Relaxed structures: C2/m MgV2O6(10-1) on P63/mmc MoSe2(0001)

2 cells of MgV2O6(10-1) on 6 of MoSe2(0001), with [010] along [11-20]; the film is strained by −4.0% and −4.6% in the plane and +4.2% along its normal. The learned potential PET-MAD placed the film on the substrate, for up to three pairs of terminations. DFT then relaxed up to 6 Å on each side of the interface, with the rest of the substrate held and the rest of the film rigid, and the same atoms of each slab alone.

The interface (12 Mg, 24 Mo, 72 O, 48 Se and 24 V atoms), relaxed in r2SCAN+rVV10:
180
Lattice="3.31 0 0 0 17.1991 0 0 0 57.6" pbc="T T F"
Se 1.66 0.955 6.609
Se 0.005 3.822 6.609
Se 1.66 6.688 6.609
Se 0.005 9.555 6.609
Se 1.66 12.421 6.609
Se 0.005 15.288 6.609
Mo 0.003 1.91 8.264
Mo 1.658 4.777 8.264
Mo 0.003 7.643 8.264
Mo 1.658 10.51 8.264
Mo 0.003 13.376 8.264
Mo 1.658 16.243 8.264
Se 1.657 0.954 9.913
Se 0.002 3.82 9.913
Se 1.657 6.687 9.913
Se 0.002 9.553 9.913
Se 1.657 12.42 9.913
Se 0.002 15.286 9.913
Se 0 1.911 13.197
Se 1.655 4.777 13.197
Se 0 7.644 13.197
Se 1.655 10.511 13.197
Se 0 13.377 13.197
Se 1.655 16.244 13.197
Mo 1.655 0.956 14.857
Mo 0 3.822 14.857
Mo 1.655 6.689 14.857
Mo 0 9.555 14.857
Mo 1.655 12.422 14.857
Mo 0 15.288 14.857
Se 0 1.911 16.516
Se 1.655 4.777 16.516
Se 0 7.644 16.516
Se 1.655 10.511 16.516
Se 0 13.377 16.516
Se 1.655 16.244 16.516
Se 1.655 0.956 19.76
Se 0 3.822 19.76
Se 1.655 6.689 19.76
Se 0 9.555 19.76
Se 1.655 12.422 19.76
Se 0 15.288 19.76
Mo 0 1.911 21.42
Mo 1.655 4.777 21.42
Mo 0 7.644 21.42
Mo 1.655 10.511 21.42
Mo 0 13.377 21.42
Mo 1.655 16.244 21.42
Se 1.655 0.956 23.079
Se 0 3.822 23.079
Se 1.655 6.689 23.079
Se 0 9.555 23.079
Se 1.655 12.422 23.079
Se 0 15.288 23.079
Se 0.002 1.893 26.27
Se 1.657 4.78 26.295
Se 0.002 7.633 26.345
Se 1.657 10.472 26.344
Se 0.002 13.346 26.289
Se 1.657 16.225 26.264
Mo 1.657 0.933 27.924
Mo 0.002 3.792 27.931
Mo 0.002 15.278 27.924
Mo 1.657 6.666 27.993
Mo 0.002 9.534 28.011
Mo 1.657 12.41 27.96
Se 0.002 1.876 29.59
Se 1.657 4.717 29.587
Se 0.002 13.396 29.587
Se 1.657 16.233 29.581
Se 0.002 7.609 29.663
Se 1.657 10.516 29.658
O 1.643 6.014 32.294
O 1.643 14.531 32.29
O 3.297 4.02 32.449
O 3.296 12.519 32.522
O 1.642 8.556 33.038
O 1.643 17.103 33.01
V 1.643 4.003 33.16
V 1.642 12.569 33.234
Mg 3.298 1.104 33.526
O 1.643 2.345 33.561
V 1.643 6.957 33.617
Mg 3.296 9.722 33.585
V 1.643 15.508 33.599
O 1.641 10.944 33.729
O 3.298 6.821 34.298
O 3.299 15.407 34.285
O 1.641 4.772 34.628
O 1.641 13.408 34.664
O 3.296 0.804 35.521
O 3.296 9.384 35.557
O 1.64 7.473 35.889
O 1.639 16.081 35.885
O 3.295 3.27 36.407
O 3.295 11.866 36.418
V 3.295 7.324 36.534
V 3.295 15.926 36.532
Mg 1.64 4.513 36.698
Mg 1.64 13.114 36.715
V 3.295 1.693 36.933
O 3.295 5.725 37.016
V 3.295 10.292 36.956
O 3.295 14.33 37.02
O 1.64 1.526 37.576
O 1.64 10.126 37.595
O 3.296 8.195 37.955
O 3.296 16.794 37.955
O 1.64 4.171 38.755
O 1.64 12.771 38.755
O 3.296 2.228 39.132
O 3.296 10.828 39.132
O 1.642 6.572 39.689
O 1.642 15.171 39.689
V 1.64 2.032 39.774
V 1.64 10.632 39.774
Mg 3.297 7.814 39.987
Mg 3.297 16.413 39.987
V 1.64 4.996 40.202
V 1.64 13.595 40.202
O 1.641 0.453 40.28
O 1.641 9.053 40.28
O 3.296 4.803 40.842
O 3.296 13.402 40.842
O 1.641 2.854 41.221
O 1.641 11.453 41.221
O 3.295 7.43 42.022
O 3.295 16.029 42.022
O 1.641 5.487 42.399
O 1.641 14.086 42.399
O 3.297 1.231 42.956
V 3.295 5.291 43.04
O 3.297 9.831 42.956
V 3.295 13.89 43.04
Mg 1.642 2.473 43.254
Mg 1.642 11.072 43.254
O 3.296 3.712 43.546
V 3.295 8.255 43.469
O 3.296 12.312 43.546
V 3.295 16.854 43.469
O 1.641 8.062 44.109
O 1.641 16.661 44.109
O 3.296 6.113 44.488
O 3.296 14.712 44.488
O 1.64 2.089 45.288
O 1.64 10.689 45.288
O 3.296 0.146 45.665
O 3.296 8.746 45.665
O 1.641 4.549 46.25
O 1.641 13.148 46.25
V 1.64 8.582 46.294
V 1.64 17.182 46.294
Mg 3.295 5.758 46.561
Mg 3.295 14.357 46.561
V 1.639 2.946 46.721
V 1.639 11.546 46.721
O 1.641 7.01 46.826
O 1.641 15.61 46.826
O 3.295 2.791 47.355
O 3.295 11.39 47.355
O 1.641 0.883 47.696
O 1.641 9.483 47.696
O 3.295 5.503 48.639
O 3.295 14.102 48.639
O 1.64 3.476 48.967
O 1.64 12.075 48.967
Mg 1.64 0.602 49.672
V 3.295 3.385 49.662
O 3.298 7.945 49.659
Mg 1.64 9.202 49.672
V 3.295 11.985 49.662
O 3.298 16.545 49.659
V 3.294 6.3 50.097
V 3.294 14.9 50.097
O 3.296 1.775 50.211
O 3.296 10.374 50.211
O 1.64 6.323 50.813
O 1.64 14.923 50.813
O 3.296 4.323 50.989
O 3.296 12.922 50.989

The strained slab of C2/m MgV2O6(10-1) alone (12 Mg, 72 O and 24 V atoms), relaxed in r2SCAN+rVV10:
108
Lattice="3.31 0 0 0 17.1991 0 0 0 32" pbc="T T F"
O 1.641 5.955 6.644
O 1.642 14.554 6.644
O 3.297 3.952 6.819
O 3.297 12.552 6.818
O 1.642 8.509 7.411
O 1.642 17.109 7.411
V 1.643 3.971 7.537
V 1.642 12.57 7.537
Mg 3.296 1.083 7.952
O 1.641 2.327 7.988
V 1.642 6.9 7.966
Mg 3.297 9.682 7.952
O 1.642 10.926 7.987
V 1.642 15.5 7.966
O 3.297 6.789 8.658
O 3.297 15.389 8.658
O 1.643 4.766 8.995
O 1.642 13.366 8.995
O 3.297 0.783 9.926
O 3.297 9.383 9.926
O 1.642 7.466 10.261
O 1.641 16.065 10.261
O 3.297 3.259 10.79
O 3.296 11.859 10.79
V 3.297 7.319 10.907
V 3.296 15.918 10.907
Mg 1.642 4.508 11.071
Mg 1.641 13.108 11.071
V 3.296 1.687 11.329
V 3.296 10.286 11.329
O 3.297 5.718 11.386
O 3.296 14.317 11.386
O 1.641 1.519 11.968
O 1.641 10.119 11.968
O 3.297 8.187 12.331
O 3.297 16.786 12.331
O 1.641 4.163 13.132
O 1.641 12.763 13.132
O 3.297 2.22 13.509
O 3.297 10.82 13.509
V 1.641 2.024 14.15
O 1.642 6.564 14.065
V 1.641 10.624 14.15
O 1.642 15.164 14.065
Mg 3.298 7.806 14.364
Mg 3.298 16.405 14.364
V 1.641 4.988 14.579
V 1.641 13.588 14.579
O 1.642 0.446 14.656
O 1.642 9.045 14.656
O 3.296 4.795 15.219
O 3.296 13.394 15.219
O 1.642 2.846 15.598
O 1.642 11.446 15.598
O 3.296 7.422 16.398
O 3.296 16.022 16.398
O 1.642 5.479 16.775
O 1.642 14.079 16.775
O 3.297 1.223 17.332
O 3.297 9.823 17.332
V 3.296 5.283 17.416
V 3.296 13.883 17.416
Mg 1.643 2.465 17.63
Mg 1.643 11.065 17.63
V 3.296 8.247 17.845
V 3.296 16.846 17.845
O 3.297 3.704 17.922
O 3.297 12.304 17.922
O 1.641 8.054 18.485
O 1.641 16.653 18.485
O 3.297 6.105 18.864
O 3.297 14.704 18.864
O 1.641 2.081 19.665
O 1.641 10.681 19.665
O 3.297 0.139 20.042
O 3.297 8.738 20.042
O 1.642 4.541 20.626
O 1.642 13.14 20.626
V 1.641 8.575 20.67
V 1.641 17.174 20.67
Mg 3.295 5.75 20.937
Mg 3.295 14.35 20.937
V 1.64 2.939 21.097
V 1.64 11.538 21.097
O 1.642 7.002 21.202
O 1.642 15.602 21.202
O 3.296 2.783 21.732
O 3.296 11.382 21.732
O 1.642 0.875 22.072
O 1.642 9.475 22.072
O 3.296 5.495 23.015
O 3.296 14.094 23.015
O 1.641 3.468 23.343
O 1.641 12.068 23.343
Mg 1.641 0.594 24.049
V 3.296 3.377 24.038
O 3.299 7.937 24.035
Mg 1.641 9.194 24.049
V 3.296 11.977 24.038
O 3.299 16.537 24.035
V 3.295 6.292 24.474
V 3.295 14.892 24.474
O 3.297 1.767 24.587
O 3.297 10.367 24.587
O 1.641 6.316 25.189
O 1.641 14.915 25.189
O 3.297 4.315 25.366
O 3.297 12.915 25.366
